Relaxed structures: Pnma YCuS2(100) on F-43m ZnTe(100)

3 cells of YCuS2(100) on 4 of ZnTe(100), with [001] along [001]; the film is strained by +3.2% and −2.3% in the plane and +0.1% along its normal. The learned potential PET-MAD placed the film on the substrate, for up to three pairs of terminations. DFT then relaxed up to 6 Å on each side of the interface, with the rest of the substrate held and the rest of the film rigid, and the same atoms of each slab alone.

The interface (18 Cu, 36 S, 24 Te, 18 Y and 24 Zn atoms), relaxed in r2SCAN+rVV10:
120
Lattice="4.303 4.303 0 -8.606 8.606 0 0 0 50.4" pbc="T T F"
Zn -0.003 0.005 6.808
Zn -4.306 4.308 6.808
Te 0.002 2.439 6.856
Te 0.004 6.177 6.852
Te -4.301 6.742 6.856
Te -4.299 10.48 6.852
Zn -2.15 2.154 8.447
Zn -6.453 6.457 8.447
Zn -2.148 6.455 8.445
Zn -6.451 10.758 8.445
Te -2.165 4.304 9.983
Te 2.165 4.303 9.983
Te -6.468 8.607 9.983
Te -2.138 8.606 9.983
Zn 0 0 11.508
Zn -4.303 4.303 11.508
Zn 0 4.303 11.508
Zn -4.303 8.606 11.508
Te 0 2.151 13.029
Te -4.303 6.455 13.029
Te 0 6.455 13.029
Te -4.303 10.758 13.029
Zn -2.151 2.151 14.55
Zn 2.151 2.151 14.55
Zn -6.455 6.455 14.55
Zn -2.152 6.455 14.55
Te -2.151 4.303 16.072
Te 2.151 4.303 16.072
Te -6.455 8.606 16.072
Te -2.151 8.606 16.072
Zn 0 0 17.593
Zn -4.303 4.303 17.593
Zn 0 4.303 17.593
Zn -4.303 8.606 17.593
Te 0.025 2.174 19.051
Te -0.058 6.435 19.137
Te -4.301 10.735 19.09
Te -4.267 6.472 19.167
Zn 2.171 6.381 20.515
Zn 2.157 2.227 20.6
Zn -2.159 10.712 20.626
Zn -2.148 6.487 20.801
Te -6.808 8.642 22.032
Te -2.348 4.13 22.131
Te 2.464 4.355 22.19
Te -1.966 8.72 22.393
Zn 0.072 3.977 22.773
Zn -4.426 8.719 22.879
S 0.272 2.809 24.802
S -2.535 5.908 24.94
S -5.259 8.622 25.062
Y -7.862 8.951 25.506
Y -2.175 3.419 25.59
Y -4.936 6.135 25.828
Cu 0.898 3.43 26.913
S 2.528 5.055 26.864
S -0.337 7.899 26.931
S -3.207 10.81 26.909
Cu -2.013 6.302 27.087
Cu -4.76 9.145 27.197
S -6.894 9.993 27.923
S -1.112 4.26 27.984
Cu 0.534 5.896 28.037
Cu -5.277 11.663 28.048
Cu -2.314 8.769 28.054
S -3.969 7.146 28.168
Y -0.746 1.772 29.224
Y -3.609 4.626 29.281
Y -6.502 7.515 29.268
S 1.089 6.477 30.184
S -1.78 9.345 30.184
S -4.649 12.214 30.184
S 0.371 2.891 31.429
S -2.498 5.76 31.429
S -5.367 8.628 31.429
Y -0.029 5.358 32.36
Y -2.898 8.227 32.36
Y -5.766 11.095 32.36
Cu -0.245 2.284 33.539
Cu -3.114 5.153 33.539
Cu -5.982 8.021 33.539
S 2.43 4.963 33.654
S -0.438 7.831 33.654
S -3.307 10.7 33.654
S -1.124 4.27 34.66
S -3.993 7.138 34.66
S -6.862 10.007 34.66
Cu 1.55 6.95 34.778
Cu -1.319 9.819 34.778
Cu -4.188 12.688 34.778
Y 1.336 3.876 35.953
Y -1.532 6.745 35.953
Y -4.401 9.613 35.953
S 0.936 6.34 36.888
S -1.932 9.209 36.888
S -4.801 12.077 36.888
S 0.22 2.754 38.13
S -2.649 5.623 38.13
S -5.517 8.491 38.13
Y -2.239 3.163 39.056
Y -5.108 6.032 39.056
Y -7.977 8.901 39.056
Cu 0.802 3.337 40.264
S 2.435 4.968 40.306
Cu -2.067 6.206 40.264
S -0.433 7.836 40.306
Cu -4.935 9.075 40.264
S -3.302 10.705 40.306
S -1.169 4.232 41.37
S -4.038 7.101 41.37
S -6.907 9.97 41.37
Cu 0.467 5.864 41.511
Cu -2.401 8.733 41.511
Cu -5.27 11.602 41.511
Y -0.89 1.64 42.56
Y -3.759 4.509 42.56
Y -6.627 7.378 42.56
S 1.08 6.477 43.606
S -1.788 9.345 43.606
S -4.657 12.214 43.606

The strained slab of Pnma YCuS2(100) alone (18 Cu, 36 S and 18 Y atoms), relaxed in r2SCAN+rVV10:
72
Lattice="4.303 4.303 0 -8.606 8.606 0 0 0 32" pbc="T T F"
S 0.247 2.769 6.569
S -2.623 5.636 6.57
S -5.49 8.504 6.57
Y -2.088 3.302 7.607
Y -4.958 6.169 7.607
Y -7.824 9.04 7.607
Cu 0.852 3.385 8.672
Cu -2.019 6.253 8.674
Cu -4.88 9.114 8.675
S 2.486 5.007 8.774
S -0.383 7.874 8.774
S -3.253 10.744 8.774
S -1.109 4.28 9.868
Cu 0.524 5.918 9.886
S -3.978 7.148 9.868
Cu -2.346 8.789 9.885
S -6.845 10.017 9.868
Cu -5.216 11.659 9.886
Y -0.749 1.77 11.105
Y -3.618 4.639 11.105
Y -6.487 7.508 11.105
S 1.096 6.483 12.029
S -1.773 9.352 12.029
S -4.642 12.221 12.029
S 0.378 2.898 13.275
S -2.491 5.767 13.275
S -5.36 8.635 13.275
Y -0.022 5.365 14.206
Y -2.89 8.233 14.206
Y -5.759 11.102 14.206
Cu -0.238 2.291 15.384
Cu -3.106 5.16 15.384
Cu -5.975 8.028 15.384
S 2.438 4.97 15.5
S -0.431 7.838 15.5
S -3.3 10.707 15.5
S -1.117 4.277 16.506
S -3.986 7.145 16.506
S -6.855 10.014 16.506
Cu 1.557 6.957 16.623
Cu -1.312 9.826 16.623
Cu -4.181 12.694 16.623
Y 1.343 3.883 17.798
Y -1.525 6.752 17.798
Y -4.394 9.62 17.798
S 0.943 6.347 18.734
S -1.925 9.216 18.734
S -4.794 12.084 18.734
S 0.227 2.761 19.975
S -2.642 5.629 19.975
S -5.51 8.498 19.975
Y -2.232 3.17 20.902
Y -5.101 6.039 20.902
Y -7.97 8.908 20.902
Cu 0.809 3.344 22.11
Cu -2.059 6.213 22.11
Cu -4.928 9.081 22.11
S 2.442 4.974 22.152
S -0.426 7.843 22.152
S -3.295 10.712 22.152
S -1.162 4.239 23.216
S -4.031 7.108 23.216
S -6.9 9.976 23.216
Cu 0.474 5.871 23.357
Cu -2.394 8.74 23.357
Cu -5.263 11.608 23.357
Y -0.883 1.647 24.405
Y -3.751 4.516 24.405
Y -6.62 7.385 24.405
S 1.087 6.484 25.451
S -1.781 9.352 25.451
S -4.65 12.221 25.451

The interface (18 Cu, 36 S, 24 Te, 18 Y and 24 Zn atoms), relaxed in r2SCAN+rVV10:
120
Lattice="4.303 4.303 0 -8.606 8.606 0 0 0 51.84" pbc="T T F"
Te 0.005 6.438 6.733
Te -4.298 10.741 6.733
Zn -1.569 6.461 8.66
Zn 1.576 6.464 8.665
Zn -5.872 10.764 8.66
Zn -2.727 10.767 8.665
Te -2.152 4.312 10.056
Te 2.153 4.307 10.053
Te -6.455 8.615 10.056
Te -2.15 8.61 10.053
Zn 0 0.021 11.594
Zn -4.303 4.324 11.594
Zn 0.001 4.281 11.591
Zn -4.302 8.584 11.591
Te 0 2.151 13.105
Te -4.303 6.455 13.105
Te 0 6.455 13.105
Te -4.303 10.758 13.105
Zn -2.151 2.151 14.627
Zn 2.151 2.151 14.627
Zn -6.455 6.455 14.627
Zn -2.152 6.455 14.627
Te -2.151 4.303 16.148
Te 2.151 4.303 16.148
Te -6.455 8.606 16.148
Te -2.151 8.606 16.148
Zn 0 0 17.669
Zn -4.303 4.303 17.669
Zn 0 4.303 17.669
Zn -4.303 8.606 17.669
Te 0 2.151 19.191
Te -4.303 6.455 19.191
Te 0 6.455 19.191
Te -4.303 10.758 19.191
Zn -2.16 2.283 20.671
Zn -6.448 10.65 20.653
Zn -2.183 6.455 20.755
Zn -2.128 10.727 20.768
Te 2.19 4.313 22.004
Te -2.247 4.304 22.346
Te -6.294 8.618 22.279
Te -2.118 8.569 22.301
Zn 0.016 0.347 23.366
Zn 0.097 3.884 23.368
Zn -4.121 8.593 24.029
Zn -0.072 8.464 24.062
Te -0.017 2.121 25.143
Te -4.776 6.409 25.171
S -0.639 7.057 25.918
S -3.863 10.083 25.956
S 2.142 4.421 26.385
Y -3.081 7.751 27.142
Y -0.27 4.693 27.229
Y -6.181 10.568 27.177
Cu 0.427 7.634 27.798
Cu -3.083 10.736 28.174
S -2.82 5.226 28.422
S -5.718 8.056 28.431
Cu 2.718 4.982 28.472
S 0.026 2.315 28.611
S 0.696 5.922 29.446
S -2.17 8.845 29.425
S -4.99 11.591 29.437
Cu -4.766 6.112 29.535
Cu -1.942 3.222 29.593
Cu -7.634 8.897 29.592
Y -4.614 9.167 30.734
Y 1.143 3.432 30.796
Y -1.756 6.334 30.751
S -1.339 3.848 31.692
S -4.207 6.716 31.692
S -7.076 9.585 31.692
S 2.246 4.565 32.937
S -0.622 7.434 32.937
S -3.491 10.303 32.937
Y -2.456 2.729 33.868
Y -5.325 5.598 33.868
Y -8.194 8.467 33.868
Cu 1.631 3.958 35.047
Cu -1.238 6.827 35.047
Cu -4.106 9.696 35.047
S 0.003 2.334 35.162
S -2.865 5.203 35.162
S -5.734 8.071 35.162
S 0.751 5.944 36.168
S -2.117 8.813 36.168
S -4.986 11.681 36.168
Cu -0.878 4.322 36.285
Cu -3.746 7.19 36.285
Cu -6.615 10.059 36.285
Y -1.091 1.247 37.461
Y -3.96 4.116 37.461
Y -6.828 6.985 37.461
S -1.491 3.711 38.396
S -4.36 6.58 38.396
S -7.228 9.449 38.396
S 2.096 4.428 39.638
S -0.773 7.297 39.638
S -3.642 10.166 39.638
Y -0.364 4.838 40.564
Y -3.232 7.706 40.564
Y -6.101 10.575 40.564
S 0.008 2.339 41.814
Cu 2.678 5.012 41.772
S -2.86 5.207 41.814
Cu -0.191 7.88 41.772
S -5.729 8.076 41.814
Cu -3.059 10.749 41.772
S 0.707 5.907 42.878
S -2.162 8.775 42.878
S -5.031 11.644 42.878
Cu -1.96 3.236 43.019
Cu -4.829 6.104 43.019
Cu -7.697 8.973 43.019
Y 0.986 3.315 44.068
Y -1.883 6.183 44.068
Y -4.751 9.052 44.068
S -1.347 3.848 45.114
S -4.216 6.717 45.114
S -7.084 9.585 45.114
